Relaxed structures from a DFT study of the reaction SiH2CH3* → SiH(CH3)* + H* (decomposition of an adsorbed fragment; the group's H moves to a surface Si atom that is three or more bonds from its site, and its Si atom bonds to a surface Ge atom that is two bonds from its site) at the two atoms of one dimer (Si-SiH2CH3 and Si-H) on otherwise clean Si0.5Ge0.5(001)-2×1, strained to the lattice of Si (−2.0%)

They can include metastable forms and reference structures, such as a clean host or a free molecule. Learned potentials proposed many of the starting structures, and made any amorphous part.

A slab (CGe55H38Si58), relaxed in r2SCAN+rVV10 with the first 64 atoms held:
152
Lattice="15.3748 0 0 0 15.3748 0 0 0 27.5" pbc="T T F"
H 1.922 0.803 6.033
H 5.766 0.766 6
H 9.609 0.803 6.033
H 13.453 0.766 6
H 1.922 3.04 6.033
H 9.609 3.04 6.033
H 5.766 3.078 6
H 13.453 3.078 6
H 1.922 4.647 6.033
H 5.766 4.647 6.033
H 9.609 4.61 6
H 13.453 4.61 6
H 1.922 6.884 6.033
H 5.766 6.884 6.033
H 9.609 6.921 6
H 13.453 6.921 6
H 1.922 8.453 6
H 5.766 8.453 6
H 9.609 8.453 6
H 13.453 8.491 6.033
H 13.453 10.728 6.033
H 1.922 10.765 6
H 5.766 10.765 6
H 9.609 10.765 6
H 1.922 12.335 6.033
H 5.766 12.335 6.033
H 9.609 12.297 6
H 13.453 12.335 6.033
H 1.922 14.571 6.033
H 5.766 14.571 6.033
H 9.609 14.609 6
H 13.453 14.571 6.033
Si 1.922 1.922 7.018
Ge 5.766 1.922 7.018
Si 9.609 1.922 7.018
Ge 13.453 1.922 7.018
Si 1.922 5.766 7.018
Si 5.766 5.766 7.018
Ge 9.609 5.766 7.018
Ge 13.453 5.766 7.018
Ge 1.922 9.609 7.018
Ge 5.766 9.609 7.018
Ge 9.609 9.609 7.018
Si 13.453 9.609 7.018
Si 1.922 13.453 7.018
Si 5.766 13.453 7.018
Ge 9.609 13.453 7.018
Si 13.453 13.453 7.018
Si 0 1.922 8.424
Ge 3.844 1.922 8.424
Si 7.687 1.922 8.424
Ge 11.531 1.922 8.424
Ge 0 5.766 8.424
Si 3.844 5.766 8.424
Ge 7.687 5.766 8.424
Ge 11.531 5.766 8.424
Ge 0 9.609 8.424
Si 3.844 9.609 8.424
Si 7.687 9.609 8.424
Si 11.531 9.609 8.424
Ge 0 13.453 8.424
Ge 3.844 13.453 8.424
Si 7.687 13.453 8.424
Si 11.531 13.453 8.424
Si 7.666 0 9.79
Si 15.318 0.029 9.814
Ge 7.677 3.816 9.835
Si 11.603 3.845 9.831
Ge 15.329 3.816 9.845
Si 3.894 3.868 9.788
Ge 3.824 7.688 9.818
Ge 7.658 7.714 9.842
Ge 11.544 7.718 9.841
Si 15.343 7.686 9.825
Ge 3.878 11.504 9.834
Si 7.701 11.528 9.771
Si 11.563 11.533 9.778
Si 15.367 11.532 9.815
Ge 11.545 15.342 9.863
Ge 3.832 15.373 9.873
Si 1.848 0.025 11.148
Ge 1.979 3.812 11.144
Si 1.867 7.713 11.145
Si 1.908 11.509 11.119
Si 9.627 11.523 11.083
Ge 9.667 3.804 11.17
Si 9.597 7.722 11.163
Si 9.554 15.347 11.157
Si 13.466 0.009 11.302
Ge 5.749 3.84 11.314
Si 13.443 3.835 11.314
Ge 5.731 7.699 11.334
Ge 13.475 7.713 11.326
Ge 5.838 11.528 11.29
Ge 13.47 11.543 11.276
Ge 5.788 15.367 11.318
Si 1.924 1.893 12.522
Si 9.6 1.863 12.525
Ge 1.919 5.784 12.54
Ge 9.666 5.792 12.522
Si 1.907 9.626 12.469
Si 9.651 9.641 12.454
Ge 1.905 13.443 12.496
Si 9.593 13.408 12.46
Si 13.442 1.924 12.688
Si 13.481 9.641 12.749
Si 13.499 13.483 12.705
Ge 5.721 1.918 12.815
Ge 13.476 5.747 12.796
Ge 5.749 5.766 12.808
Ge 5.752 9.626 12.811
Ge 5.793 13.435 12.814
Ge 0.044 1.874 14.038
Si 0.102 9.552 14
Si 7.847 9.614 13.987
Si 3.677 9.705 14.035
Ge 11.452 9.68 14.028
Ge 11.473 13.325 13.983
Ge 7.789 1.775 14.121
Si 3.688 1.996 14.081
Ge 11.475 2.064 14.065
Si 0.091 5.919 14.125
Ge 7.797 5.853 14.121
Si 3.744 13.276 14.08
Si 7.841 13.542 14.076
Si 0.046 13.574 14.076
Ge 3.761 5.636 14.223
Ge 11.45 5.727 14.164
Si 0.956 3.9 14.848
Si 2.802 7.699 14.82
Si 0.949 11.569 14.784
Si 8.779 11.569 14.821
Ge 2.853 15.31 14.883
Ge 10.555 15.365 14.872
Ge 8.774 3.817 14.988
Si 10.879 7.746 15.295
Si 8.485 7.795 15.329
Si 0.576 7.774 15.521
Si 8.269 15.298 15.615
Ge 0.474 0.005 15.69
Si 11.07 3.851 15.651
Ge 3.223 11.487 15.665
Ge 11.053 11.529 15.678
Ge 3.214 3.741 15.754
H 11.401 7.822 16.692
H 5.95 7.777 17.148
Si 7.407 7.985 17.395
H 7.287 10.456 17.513
C 7.707 9.672 18.148
H 7.877 6.899 18.297
H 8.774 9.867 18.269
H 7.231 9.749 19.128

A slab (CGe55H38Si58), relaxed in r2SCAN+rVV10 with the first 64 atoms held:
152
Lattice="15.3748 0 0 0 15.3748 0 0 0 27.5" pbc="T T F"
H 1.922 0.803 6.033
H 5.766 0.766 6
H 9.609 0.803 6.033
H 13.453 0.766 6
H 1.922 3.04 6.033
H 9.609 3.04 6.033
H 5.766 3.078 6
H 13.453 3.078 6
H 1.922 4.647 6.033
H 5.766 4.647 6.033
H 9.609 4.61 6
H 13.453 4.61 6
H 1.922 6.884 6.033
H 5.766 6.884 6.033
H 9.609 6.921 6
H 13.453 6.921 6
H 1.922 8.453 6
H 5.766 8.453 6
H 9.609 8.453 6
H 13.453 8.491 6.033
H 13.453 10.728 6.033
H 1.922 10.765 6
H 5.766 10.765 6
H 9.609 10.765 6
H 1.922 12.335 6.033
H 5.766 12.335 6.033
H 9.609 12.297 6
H 13.453 12.335 6.033
H 1.922 14.571 6.033
H 5.766 14.571 6.033
H 9.609 14.609 6
H 13.453 14.571 6.033
Si 1.922 1.922 7.018
Ge 5.766 1.922 7.018
Si 9.609 1.922 7.018
Ge 13.453 1.922 7.018
Si 1.922 5.766 7.018
Si 5.766 5.766 7.018
Ge 9.609 5.766 7.018
Ge 13.453 5.766 7.018
Ge 1.922 9.609 7.018
Ge 5.766 9.609 7.018
Ge 9.609 9.609 7.018
Si 13.453 9.609 7.018
Si 1.922 13.453 7.018
Si 5.766 13.453 7.018
Ge 9.609 13.453 7.018
Si 13.453 13.453 7.018
Si 0 1.922 8.424
Ge 3.844 1.922 8.424
Si 7.687 1.922 8.424
Ge 11.531 1.922 8.424
Ge 0 5.766 8.424
Si 3.844 5.766 8.424
Ge 7.687 5.766 8.424
Ge 11.531 5.766 8.424
Ge 0 9.609 8.424
Si 3.844 9.609 8.424
Si 7.687 9.609 8.424
Si 11.531 9.609 8.424
Ge 0 13.453 8.424
Ge 3.844 13.453 8.424
Si 7.687 13.453 8.424
Si 11.531 13.453 8.424
Si 7.693 0.002 9.777
Si 15.345 0.028 9.807
Ge 7.628 3.818 9.842
Si 11.563 3.839 9.827
Ge 15.292 3.813 9.839
Si 3.853 3.87 9.789
Si 0.018 7.688 9.821
Ge 3.885 7.69 9.818
Ge 7.698 7.713 9.844
Ge 11.583 7.717 9.844
Ge 3.845 11.501 9.839
Si 7.67 11.529 9.79
Si 11.524 11.531 9.776
Si 15.338 11.533 9.821
Ge 3.872 0.001 9.866
Ge 11.583 15.344 9.862
Si 1.886 0.032 11.123
Ge 1.925 3.815 11.143
Si 1.93 7.721 11.131
Si 1.869 11.511 11.132
Si 9.598 11.523 11.105
Si 9.588 15.358 11.135
Ge 9.622 3.796 11.168
Si 9.645 7.715 11.17
Ge 5.834 -0.001 11.309
Si 13.511 -0.001 11.306
Si 13.397 3.813 11.3
Ge 5.689 3.859 11.329
Ge 13.531 7.707 11.318
Ge 5.786 11.518 11.314
Ge 13.418 11.546 11.268
Ge 5.79 7.703 11.355
Si 9.576 13.44 12.45
Si 1.924 1.886 12.51
Si 9.59 1.855 12.524
Ge 1.924 5.797 12.52
Ge 9.598 5.778 12.528
Si 1.906 9.618 12.478
Si 9.565 9.627 12.474
Ge 1.896 13.469 12.479
Si 13.431 1.913 12.691
Si 13.501 9.638 12.731
Si 13.479 13.471 12.717
Ge 5.709 1.92 12.804
Ge 13.513 5.727 12.767
Ge 5.793 5.775 12.843
Ge 5.768 13.45 12.811
Ge 5.779 9.622 12.86
Ge 0.043 2.044 14.027
Ge 11.461 9.565 13.984
Si 0.101 9.713 14.013
Si 0.047 13.282 14.043
Si 7.826 13.338 14.046
Ge 11.445 13.627 13.997
Si 3.675 1.782 14.073
Ge 11.453 1.827 14.05
Ge 7.765 2.008 14.132
Si 0.118 5.635 14.122
Ge 11.491 5.807 14.129
Si 3.68 9.513 14.05
Si 7.858 9.688 14.083
Si 3.719 13.617 14.081
Ge 7.833 5.728 14.185
Ge 3.759 5.945 14.182
Si 0.954 7.693 14.798
Ge 2.809 11.569 14.848
Si 8.698 15.34 14.831
Ge 2.819 3.843 14.914
Si 10.507 3.819 14.877
Ge 10.495 11.589 14.867
Ge 0.91 15.322 14.899
Si 10.767 7.73 15.327
Si 8.377 7.763 15.339
Si 0.509 11.497 15.535
Si 8.213 11.539 15.545
Si 0.518 3.835 15.609
Si 3.146 7.798 15.603
Ge 3.286 0.006 15.718
Ge 10.977 0.006 15.71
Ge 8.264 3.831 15.786
H 11.379 7.797 16.685
H 6.099 7.683 17.487
Si 7.588 7.686 17.547
H 8.019 6.368 18.092
H 7.839 10.038 18.292
C 8.21 9.073 18.638
H 9.3 9.112 18.641
H 7.872 8.919 19.665

A slab (CGe55H38Si58), relaxed in r2SCAN+rVV10 with the first 64 atoms held:
152
Lattice="15.3748 0 0 0 15.3748 0 0 0 25" pbc="T T F"
H 1.922 0.803 6.033
H 5.766 0.766 6
H 9.609 0.803 6.033
H 13.453 0.766 6
H 1.922 3.04 6.033
H 9.609 3.04 6.033
H 5.766 3.078 6
H 13.453 3.078 6
H 1.922 4.647 6.033
H 5.766 4.647 6.033
H 9.609 4.61 6
H 13.453 4.61 6
H 1.922 6.884 6.033
H 5.766 6.884 6.033
H 9.609 6.921 6
H 13.453 6.921 6
H 1.922 8.453 6
H 5.766 8.453 6
H 9.609 8.453 6
H 13.453 8.491 6.033
H 13.453 10.728 6.033
H 1.922 10.765 6
H 5.766 10.765 6
H 9.609 10.765 6
H 1.922 12.335 6.033
H 5.766 12.335 6.033
H 9.609 12.297 6
H 13.453 12.335 6.033
H 1.922 14.571 6.033
H 5.766 14.571 6.033
H 9.609 14.609 6
H 13.453 14.571 6.033
Si 1.922 1.922 7.018
Ge 5.766 1.922 7.018
Si 9.609 1.922 7.018
Ge 13.453 1.922 7.018
Si 1.922 5.766 7.018
Si 5.766 5.766 7.018
Ge 9.609 5.766 7.018
Ge 13.453 5.766 7.018
Ge 1.922 9.609 7.018
Ge 5.766 9.609 7.018
Ge 9.609 9.609 7.018
Si 13.453 9.609 7.018
Si 1.922 13.453 7.018
Si 5.766 13.453 7.018
Ge 9.609 13.453 7.018
Si 13.453 13.453 7.018
Si 0 1.922 8.424
Ge 3.844 1.922 8.424
Si 7.687 1.922 8.424
Ge 11.531 1.922 8.424
Ge 0 5.766 8.424
Si 3.844 5.766 8.424
Ge 7.687 5.766 8.424
Ge 11.531 5.766 8.424
Ge 0 9.609 8.424
Si 3.844 9.609 8.424
Si 7.687 9.609 8.424
Si 11.531 9.609 8.424
Ge 0 13.453 8.424
Ge 3.844 13.453 8.424
Si 7.687 13.453 8.424
Si 11.531 13.453 8.424
Si 7.666 0 9.79
Si 15.318 0.029 9.814
Ge 7.676 3.816 9.835
Si 11.603 3.845 9.831
Ge 15.329 3.816 9.845
Si 3.893 3.868 9.788
Ge 3.824 7.688 9.818
Ge 7.658 7.714 9.842
Ge 11.544 7.718 9.841
Si 15.343 7.686 9.825
Ge 3.879 11.504 9.834
Si 7.702 11.528 9.771
Si 11.563 11.533 9.778
Si 15.366 11.533 9.816
Ge 11.545 15.342 9.863
Ge 3.833 15.373 9.873
Si 1.848 0.026 11.148
Ge 1.978 3.813 11.144
Si 1.867 7.713 11.145
Si 1.908 11.51 11.118
Si 9.627 11.524 11.083
Ge 9.666 3.804 11.169
Si 9.597 7.722 11.163
Si 9.555 15.347 11.157
Si 13.466 0.008 11.302
Ge 5.749 3.839 11.314
Si 13.443 3.835 11.315
Ge 5.731 7.699 11.335
Ge 13.475 7.713 11.326
Ge 5.838 11.528 11.289
Ge 13.47 11.543 11.277
Ge 5.788 15.367 11.318
Si 1.923 1.894 12.522
Si 9.6 1.864 12.524
Ge 1.917 5.784 12.54
Ge 9.666 5.792 12.522
Si 1.907 9.627 12.468
Si 9.651 9.641 12.454
Ge 1.907 13.444 12.495
Si 9.593 13.409 12.461
Si 13.441 1.924 12.688
Si 13.481 9.64 12.75
Si 13.499 13.483 12.707
Ge 5.721 1.918 12.814
Ge 13.476 5.747 12.796
Ge 5.748 5.765 12.808
Ge 5.752 9.626 12.81
Ge 5.794 13.434 12.814
Ge 0.044 1.875 14.039
Si 0.102 9.552 14
Si 7.847 9.615 13.987
Si 3.677 9.704 14.035
Ge 11.452 9.679 14.028
Ge 11.472 13.324 13.985
Ge 7.79 1.775 14.12
Si 3.687 1.996 14.081
Ge 11.474 2.062 14.064
Si 0.091 5.918 14.126
Ge 7.796 5.853 14.121
Si 3.746 13.274 14.08
Si 7.842 13.542 14.076
Si 0.048 13.575 14.074
Ge 3.76 5.633 14.224
Ge 11.45 5.725 14.165
Si 2.802 7.697 14.818
Si 0.948 11.569 14.784
Si 8.781 11.569 14.821
Si 0.954 3.9 14.851
Ge 2.853 15.309 14.881
Ge 10.554 15.364 14.872
Ge 8.775 3.818 14.986
Si 10.878 7.745 15.295
Si 8.484 7.796 15.329
Si 0.576 7.773 15.521
Si 8.269 15.299 15.616
Ge 0.474 0.005 15.69
Si 11.071 3.849 15.651
Ge 3.223 11.485 15.664
Ge 11.054 11.526 15.679
Ge 3.213 3.739 15.755
H 11.401 7.822 16.692
H 5.951 7.777 17.151
Si 7.407 7.99 17.395
H 7.275 10.461 17.504
C 7.701 9.681 18.141
H 7.881 6.909 18.301
H 8.768 9.882 18.256
H 7.23 9.761 19.122

A slab (CGe55H38Si58), relaxed in r2SCAN+rVV10 with the first 64 atoms held:
152
Lattice="15.3748 0 0 0 15.3748 0 0 0 25" pbc="T T F"
H 1.922 0.803 6.033
H 5.766 0.766 6
H 9.609 0.803 6.033
H 13.453 0.766 6
H 1.922 3.04 6.033
H 9.609 3.04 6.033
H 5.766 3.078 6
H 13.453 3.078 6
H 1.922 4.647 6.033
H 5.766 4.647 6.033
H 9.609 4.61 6
H 13.453 4.61 6
H 1.922 6.884 6.033
H 5.766 6.884 6.033
H 9.609 6.921 6
H 13.453 6.921 6
H 1.922 8.453 6
H 5.766 8.453 6
H 9.609 8.453 6
H 13.453 8.491 6.033
H 13.453 10.728 6.033
H 1.922 10.765 6
H 5.766 10.765 6
H 9.609 10.765 6
H 1.922 12.335 6.033
H 5.766 12.335 6.033
H 9.609 12.297 6
H 13.453 12.335 6.033
H 1.922 14.571 6.033
H 5.766 14.571 6.033
H 9.609 14.609 6
H 13.453 14.571 6.033
Si 1.922 1.922 7.018
Ge 5.766 1.922 7.018
Si 9.609 1.922 7.018
Ge 13.453 1.922 7.018
Si 1.922 5.766 7.018
Si 5.766 5.766 7.018
Ge 9.609 5.766 7.018
Ge 13.453 5.766 7.018
Ge 1.922 9.609 7.018
Ge 5.766 9.609 7.018
Ge 9.609 9.609 7.018
Si 13.453 9.609 7.018
Si 1.922 13.453 7.018
Si 5.766 13.453 7.018
Ge 9.609 13.453 7.018
Si 13.453 13.453 7.018
Si 0 1.922 8.424
Ge 3.844 1.922 8.424
Si 7.687 1.922 8.424
Ge 11.531 1.922 8.424
Ge 0 5.766 8.424
Si 3.844 5.766 8.424
Ge 7.687 5.766 8.424
Ge 11.531 5.766 8.424
Ge 0 9.609 8.424
Si 3.844 9.609 8.424
Si 7.687 9.609 8.424
Si 11.531 9.609 8.424
Ge 0 13.453 8.424
Ge 3.844 13.453 8.424
Si 7.687 13.453 8.424
Si 11.531 13.453 8.424
Si 7.677 0.001 9.8
Si 15.319 0.028 9.811
Ge 15.325 3.821 9.84
Si 3.888 3.874 9.786
Ge 3.832 7.682 9.816
Ge 7.668 7.71 9.846
Ge 11.566 7.703 9.826
Si 15.355 7.687 9.82
Ge 3.865 11.507 9.818
Si 7.694 11.534 9.766
Si 11.579 11.545 9.762
Si 15.372 11.533 9.81
Ge 7.665 3.807 9.857
Si 11.567 3.838 9.864
Ge 11.534 15.339 9.873
Ge 3.844 15.372 9.88
Si 9.642 11.532 11.04
Si 1.85 0.028 11.143
Ge 1.971 3.821 11.141
Si 1.875 7.718 11.142
Si 9.629 7.677 11.136
Si 1.908 11.509 11.117
Si 9.551 15.312 11.198
Si 13.463 0.006 11.296
Ge 9.626 3.822 11.26
Ge 5.73 3.881 11.327
Si 13.436 3.865 11.303
Ge 5.734 7.684 11.332
Ge 13.491 7.725 11.311
Ge 5.812 11.522 11.26
Ge 13.479 11.542 11.263
Ge 5.806 15.365 11.336
Si 9.718 9.63 12.33
Si 1.915 1.897 12.513
Ge 1.909 5.79 12.54
Si 1.924 9.629 12.471
Ge 1.892 13.447 12.489
Si 9.541 13.369 12.504
Si 9.576 1.783 12.632
Si 13.476 1.947 12.648
Ge 9.574 5.827 12.614
Si 13.486 9.645 12.736
Si 13.496 13.475 12.697
Ge 5.682 1.941 12.797
Ge 13.461 5.775 12.795
Ge 5.763 9.626 12.767
Ge 5.764 13.408 12.809
Ge 5.794 5.791 12.865
Si 7.931 9.658 13.747
Ge 0.047 1.888 14.033
Ge 11.543 2.143 14.033
Si 0.106 9.559 13.986
Si 3.706 9.704 14.029
Ge 11.447 9.748 13.971
Ge 11.468 13.291 13.965
Si 3.666 2.007 14.08
Si 0.079 5.938 14.126
Si 7.773 13.249 14.122
Si 3.724 13.266 14.076
Si 0.038 13.577 14.068
Ge 7.686 2.115 14.185
Ge 3.76 5.642 14.21
Ge 11.433 5.866 14.162
Ge 7.791 5.839 14.292
Ge 10.789 0.031 14.836
Si 0.947 3.92 14.844
Si 2.81 7.705 14.813
Si 0.947 11.572 14.776
Si 8.423 15.37 14.849
Ge 2.851 15.31 14.873
Si 10.801 7.872 15.283
Si 8.408 7.981 15.299
Si 8.506 11.318 15.294
Si 10.782 3.942 15.388
Si 0.583 7.791 15.515
Ge 0.469 0.01 15.678
Ge 3.203 3.756 15.75
Ge 3.22 11.479 15.661
Ge 10.988 11.512 15.661
Ge 8.317 3.912 15.775
H 6.083 9.67 16.574
H 11.517 3.813 16.681
H 11.369 7.95 16.662
Si 7.566 9.683 16.779
C 7.962 9.687 18.608
H 9.041 9.705 18.77
H 7.555 8.796 19.089
H 7.527 10.566 19.089

A slab (CGe55H38Si58), relaxed in r2SCAN+rVV10 with the first 64 atoms held:
152
Lattice="15.3748 0 0 0 15.3748 0 0 0 25" pbc="T T F"
H 1.922 0.803 6.033
H 5.766 0.766 6
H 9.609 0.803 6.033
H 13.453 0.766 6
H 1.922 3.04 6.033
H 9.609 3.04 6.033
H 5.766 3.078 6
H 13.453 3.078 6
H 1.922 4.647 6.033
H 5.766 4.647 6.033
H 9.609 4.61 6
H 13.453 4.61 6
H 1.922 6.884 6.033
H 5.766 6.884 6.033
H 9.609 6.921 6
H 13.453 6.921 6
H 1.922 8.453 6
H 5.766 8.453 6
H 9.609 8.453 6
H 13.453 8.491 6.033
H 13.453 10.728 6.033
H 1.922 10.765 6
H 5.766 10.765 6
H 9.609 10.765 6
H 1.922 12.335 6.033
H 5.766 12.335 6.033
H 9.609 12.297 6
H 13.453 12.335 6.033
H 1.922 14.571 6.033
H 5.766 14.571 6.033
H 9.609 14.609 6
H 13.453 14.571 6.033
Si 1.922 1.922 7.018
Ge 5.766 1.922 7.018
Si 9.609 1.922 7.018
Ge 13.453 1.922 7.018
Si 1.922 5.766 7.018
Si 5.766 5.766 7.018
Ge 9.609 5.766 7.018
Ge 13.453 5.766 7.018
Ge 1.922 9.609 7.018
Ge 5.766 9.609 7.018
Ge 9.609 9.609 7.018
Si 13.453 9.609 7.018
Si 1.922 13.453 7.018
Si 5.766 13.453 7.018
Ge 9.609 13.453 7.018
Si 13.453 13.453 7.018
Si 0 1.922 8.424
Ge 3.844 1.922 8.424
Si 7.687 1.922 8.424
Ge 11.531 1.922 8.424
Ge 0 5.766 8.424
Si 3.844 5.766 8.424
Ge 7.687 5.766 8.424
Ge 11.531 5.766 8.424
Ge 0 9.609 8.424
Si 3.844 9.609 8.424
Si 7.687 9.609 8.424
Si 11.531 9.609 8.424
Ge 0 13.453 8.424
Ge 3.844 13.453 8.424
Si 7.687 13.453 8.424
Si 11.531 13.453 8.424
Si 7.677 0.001 9.8
Si 15.319 0.028 9.81
Ge 15.325 3.822 9.839
Si 3.887 3.875 9.786
Ge 3.832 7.682 9.816
Ge 7.668 7.71 9.847
Ge 11.566 7.703 9.827
Si 15.354 7.687 9.821
Ge 3.865 11.507 9.818
Si 7.694 11.533 9.765
Si 11.58 11.545 9.76
Si 15.371 11.534 9.811
Ge 7.665 3.807 9.859
Si 11.566 3.837 9.866
Ge 11.536 15.34 9.872
Ge 3.844 15.372 9.88
Si 9.642 11.526 11.036
Si 1.85 0.026 11.143
Ge 1.971 3.821 11.142
Si 1.875 7.717 11.142
Si 9.629 7.675 11.138
Si 1.908 11.509 11.117
Si 9.552 15.308 11.195
Si 13.464 0.007 11.295
Ge 9.626 3.819 11.265
Ge 5.729 3.885 11.328
Si 13.436 3.869 11.303
Ge 5.734 7.687 11.333
Ge 13.49 7.727 11.312
Ge 5.812 11.524 11.259
Ge 13.479 11.544 11.264
Ge 5.806 15.367 11.336
Si 9.722 9.629 12.333
Si 1.914 1.896 12.512
Ge 1.907 5.79 12.541
Si 1.925 9.629 12.47
Ge 1.891 13.446 12.491
Si 9.545 13.362 12.495
Si 9.575 1.77 12.642
Si 13.479 1.95 12.646
Ge 9.572 5.826 12.618
Si 13.486 9.647 12.737
Si 13.493 13.477 12.697
Ge 5.681 1.945 12.797
Ge 13.46 5.778 12.797
Ge 5.765 9.629 12.768
Ge 5.765 13.41 12.807
Ge 5.794 5.796 12.866
Si 7.934 9.666 13.748
Ge 0.048 1.894 14.032
Ge 11.547 2.153 14.031
Si 0.107 9.565 13.983
Si 3.706 9.707 14.03
Ge 11.449 9.757 13.977
Ge 11.464 13.298 13.962
Si 3.665 2.008 14.08
Si 0.077 5.944 14.128
Si 3.726 13.267 14.076
Si 7.779 13.261 14.112
Si 0.035 13.582 14.069
Ge 7.681 2.136 14.19
Ge 3.759 5.645 14.21
Ge 11.432 5.872 14.165
Ge 7.79 5.848 14.298
Si 8.426 0.013 14.832
Ge 10.79 0.043 14.831
Si 0.948 3.927 14.843
Si 2.807 7.709 14.813
Si 0.946 11.579 14.777
Ge 2.85 15.31 14.872
Si 10.803 7.88 15.286
Si 8.408 7.991 15.305
Si 8.514 11.33 15.291
Si 10.78 3.948 15.389
Si 0.579 7.798 15.517
Ge 0.468 0.015 15.678
Ge 3.203 3.758 15.749
Ge 3.219 11.482 15.662
Ge 10.995 11.524 15.672
Ge 8.316 3.921 15.785
H 6.073 9.68 16.529
H 11.52 3.811 16.679
H 11.37 7.952 16.666
Si 7.552 9.7 16.768
C 7.897 9.711 18.607
H 8.969 9.693 18.8
H 7.444 8.842 19.087
H 7.48 10.611 19.063

A slab (CGe55H38Si58), relaxed in r2SCAN+rVV10 with the first 64 atoms held:
152
Lattice="15.3748 0 0 0 15.3748 0 0 0 25" pbc="T T F"
H 1.922 0.803 6.033
H 5.766 0.766 6
H 9.609 0.803 6.033
H 13.453 0.766 6
H 1.922 3.04 6.033
H 9.609 3.04 6.033
H 5.766 3.078 6
H 13.453 3.078 6
H 1.922 4.647 6.033
H 5.766 4.647 6.033
H 9.609 4.61 6
H 13.453 4.61 6
H 1.922 6.884 6.033
H 5.766 6.884 6.033
H 9.609 6.921 6
H 13.453 6.921 6
H 1.922 8.453 6
H 5.766 8.453 6
H 9.609 8.453 6
H 13.453 8.491 6.033
H 13.453 10.728 6.033
H 1.922 10.765 6
H 5.766 10.765 6
H 9.609 10.765 6
H 1.922 12.335 6.033
H 5.766 12.335 6.033
H 9.609 12.297 6
H 13.453 12.335 6.033
H 1.922 14.571 6.033
H 5.766 14.571 6.033
H 9.609 14.609 6
H 13.453 14.571 6.033
Si 1.922 1.922 7.018
Ge 5.766 1.922 7.018
Si 9.609 1.922 7.018
Ge 13.453 1.922 7.018
Si 1.922 5.766 7.018
Si 5.766 5.766 7.018
Ge 9.609 5.766 7.018
Ge 13.453 5.766 7.018
Ge 1.922 9.609 7.018
Ge 5.766 9.609 7.018
Ge 9.609 9.609 7.018
Si 13.453 9.609 7.018
Si 1.922 13.453 7.018
Si 5.766 13.453 7.018
Ge 9.609 13.453 7.018
Si 13.453 13.453 7.018
Si 0 1.922 8.424
Ge 3.844 1.922 8.424
Si 7.687 1.922 8.424
Ge 11.531 1.922 8.424
Ge 0 5.766 8.424
Si 3.844 5.766 8.424
Ge 7.687 5.766 8.424
Ge 11.531 5.766 8.424
Ge 0 9.609 8.424
Si 3.844 9.609 8.424
Si 7.687 9.609 8.424
Si 11.531 9.609 8.424
Ge 0 13.453 8.424
Ge 3.844 13.453 8.424
Si 7.687 13.453 8.424
Si 11.531 13.453 8.424
Si 7.673 -0.002 9.805
Si 15.314 0.024 9.812
Ge 7.662 3.819 9.834
Ge 15.319 3.817 9.844
Si 3.89 3.871 9.791
Si 11.583 3.852 9.841
Ge 3.821 7.684 9.807
Ge 7.668 7.708 9.844
Ge 11.561 7.7 9.831
Si 15.354 7.687 9.818
Ge 3.882 11.509 9.83
Si 7.705 11.533 9.77
Si 11.583 11.545 9.763
Si 15.373 11.534 9.817
Ge 11.524 15.341 9.882
Ge 3.835 15.368 9.877
Si 9.652 11.568 11.048
Si 1.845 0.02 11.146
Ge 1.968 3.811 11.14
Si 1.873 7.718 11.143
Si 1.916 11.509 11.118
Ge 9.636 3.829 11.191
Si 9.621 7.705 11.152
Si 9.538 15.32 11.218
Si 13.428 3.837 11.314
Ge 5.746 3.85 11.326
Ge 5.724 7.708 11.312
Ge 13.491 7.725 11.31
Ge 5.834 11.54 11.284
Ge 13.478 11.548 11.274
Ge 5.791 15.335 11.329
Si 13.46 15.363 11.299
Si 9.73 9.658 12.337
Si 1.918 1.891 12.515
Si 9.595 1.889 12.536
Ge 1.906 5.783 12.531
Si 1.929 9.628 12.472
Ge 1.898 13.443 12.5
Si 9.542 13.378 12.54
Ge 9.606 5.802 12.592
Si 13.459 1.913 12.666
Si 13.492 9.641 12.74
Si 13.468 13.475 12.727
Ge 5.689 1.905 12.792
Ge 5.733 5.795 12.814
Ge 13.487 5.764 12.778
Ge 5.772 9.626 12.775
Ge 5.817 13.415 12.861
Si 7.943 9.676 13.753
Ge 0.045 1.873 14.036
Ge 11.496 1.937 14.03
Si 0.112 9.561 13.986
Si 3.71 9.705 14.034
Ge 11.458 9.72 13.983
Ge 11.453 13.226 14.027
Ge 7.741 1.765 14.107
Si 3.673 1.986 14.077
Ge 11.467 5.837 14.15
Si 0.089 5.932 14.128
Si 3.742 13.263 14.08
Si 0.034 13.576 14.073
Ge 3.741 5.64 14.213
Ge 7.714 5.988 14.237
Si 7.842 13.361 14.189
Si 0.948 3.906 14.839
Si 2.806 7.711 14.814
Si 0.95 11.576 14.78
Ge 2.854 15.295 14.885
Ge 10.524 15.273 14.876
Ge 8.48 3.853 15.079
Si 10.901 3.846 15.31
Si 10.838 7.831 15.288
Si 8.454 8.023 15.332
Si 8.499 11.347 15.289
Si 0.58 7.79 15.518
Si 8.244 15.267 15.565
Ge 0.474 0.003 15.687
Ge 3.207 3.74 15.743
Ge 10.981 11.449 15.722
Ge 3.222 11.48 15.664
H 6.077 9.644 16.547
H 11.32 3.766 16.738
H 11.408 7.897 16.666
Si 7.554 9.725 16.778
C 7.92 9.715 18.614
H 8.995 9.744 18.795
H 7.509 8.82 19.086
H 7.469 10.591 19.086
